Relaxed point defects in Al4O4C (Cmc21)

Each is one defect in a periodic cell, named by the atoms that it adds and removes. Nearby atoms may have rearranged, and its site needn't be the most stable one. Unless it was free, the lattice is the bulk crystal's, which may come from another functional.

O in place of one C atom (Al64C15O65, charge +2), relaxed in r2SCAN:
144
Lattice="2.8689 -12.8079 0 -8.6067 4.2693 9.0947 -8.6067 4.2693 -9.0947" pbc="T T T"
O -8.608 3.948 -8.31
O -5.738 -5.928 -8.011
Al -5.733 -7.742 -7.001
Al -8.619 -0.527 -6.381
Al -5.737 -4.699 -6.259
O -4.222 -7.963 -6.126
O -7.152 -3.719 -6.065
O -4.329 -3.709 -6.072
O -7.21 0.549 -6.072
O -10.02 0.556 -6.063
O -10.111 4.846 -6.126
O -5.729 -6.077 -5.192
O -8.621 -1.675 -4.974
O -11.472 2.613 -4.965
O -5.752 2.596 -4.966
Al -7.079 -7.19 -4.478
Al -4.379 -7.192 -4.476
Al -9.936 -2.871 -4.466
Al -10.172 1.396 -4.464
Al -7.059 1.381 -4.466
Al -4.433 1.393 -4.469
Al -7.319 -2.839 -4.441
Al -4.161 -2.836 -4.444
O -5.729 -8.068 -3.708
O -8.617 -3.775 -3.657
O -2.87 -3.783 -3.662
O -5.742 0.479 -3.659
O -11.494 0.511 -3.63
C -8.603 -6.872 -3.422
C -2.856 -6.881 -3.409
C -11.484 -2.593 -3.405
C -5.74 -2.621 -3.422
C -8.616 1.653 -3.412
Al -8.607 -5.135 -2.553
Al -11.483 -0.862 -2.561
Al -5.755 -0.874 -2.552
Al -8.597 3.391 -2.559
Al -2.861 -5.135 -2.548
Al -2.847 -8.02 -1.807
Al -11.479 -3.759 -1.846
Al -5.738 -3.752 -1.816
Al -8.629 0.519 -1.812
Al -2.878 0.507 -1.849
Al -11.475 4.791 -1.825
O -4.256 -9.105 -1.532
O -1.411 -9.088 -1.463
O -12.885 -4.826 -1.546
O -10.072 -4.821 -1.518
O -7.145 -4.832 -1.522
O -4.331 -4.832 -1.524
O -1.4 -4.817 -1.511
O -12.989 -0.595 -1.487
O -7.232 -0.583 -1.527
O -4.288 -0.553 -1.518
O -1.471 -0.561 -1.548
O -10.067 -0.547 -1.461
O -12.881 3.701 -1.514
O -10.057 3.723 -1.527
O 0.057 -11.181 -0.381
O -8.612 -6.872 -0.425
O -2.863 -6.87 -0.417
O -11.538 -2.641 -0.377
O -5.745 -2.6 -0.423
O -0.002 -2.565 -0.385
O -14.344 1.62 -0.372
O -8.601 1.669 -0.416
Al 1.287 -9.964 0.044
Al -12.764 -1.42 0.045
Al -1.294 -9.963 0.118
Al -9.92 -5.678 0.077
Al -7.295 -5.675 0.081
Al -4.182 -5.673 0.081
Al -1.56 -5.667 0.08
Al -10.183 -1.424 0.119
Al -7.064 -1.409 0.079
Al -4.436 -1.405 0.079
Al -1.323 -1.371 0.056
Al -15.657 2.862 0.09
Al -13.026 2.863 0.083
Al -9.906 2.877 0.073
Al -7.285 2.868 0.074
Al -15.896 7.168 0.057
O -8.612 -4.771 0.896
O -2.869 -4.765 0.894
O -5.751 -0.499 0.893
O -14.34 3.754 0.903
O -8.594 3.777 0.889
O 0.093 -9.109 0.98
O -11.569 -0.566 0.98
C -0.004 -5.954 1.129
C -5.738 -5.931 1.131
C -8.62 -1.673 1.143
C -2.864 -1.664 1.119
C -11.464 2.59 1.123
C -5.729 2.603 1.137
C -14.357 6.865 1.121
Al -5.736 -7.667 1.984
Al -0.029 -7.666 2.001
Al -8.594 -3.415 1.997
Al -2.871 -3.404 1.985
Al -11.448 0.879 1.998
Al -5.752 0.862 1.99
Al -14.352 5.126 1.987
Al -2.886 -9.067 2.728
Al -11.423 -4.828 2.708
Al -5.733 -4.792 2.718
Al -8.599 -0.534 2.731
Al -2.918 -0.547 2.703
Al -11.47 3.748 2.711
O -4.277 -7.973 3.031
O -1.471 -7.992 3.032
O -10.05 -3.728 3.047
O -7.135 -3.704 3.036
O -4.333 -3.696 3.03
O -10.012 0.542 3.032
O -7.205 0.56 3.033
O -4.286 0.561 3.027
O -12.882 4.826 3.024
O -10.073 4.833 3.022
O -5.742 -5.924 4.136
O -8.601 -1.667 4.141
O -11.465 2.595 4.117
O -5.744 2.609 4.137
Al -7.055 -7.128 4.617
Al -4.433 -7.127 4.624
Al -9.899 -2.87 4.638
Al -7.285 -2.859 4.628
Al -4.186 -2.854 4.625
Al -10.152 1.39 4.631
Al -7.053 1.404 4.632
Al -4.432 1.411 4.624
O -5.745 -8.032 5.436
O -5.735 0.507 5.446
O -8.584 -3.762 5.473
C -8.613 -6.868 5.683
C -5.735 -2.587 5.689
C -8.605 1.656 5.689
Al -8.601 -5.141 6.534
Al -5.74 -0.845 6.541
Al -8.611 3.4 6.509
Al -5.739 -3.712 7.258
Al -8.601 0.54 7.292
O -7.093 -4.871 7.607
O -7.194 -0.551 7.597
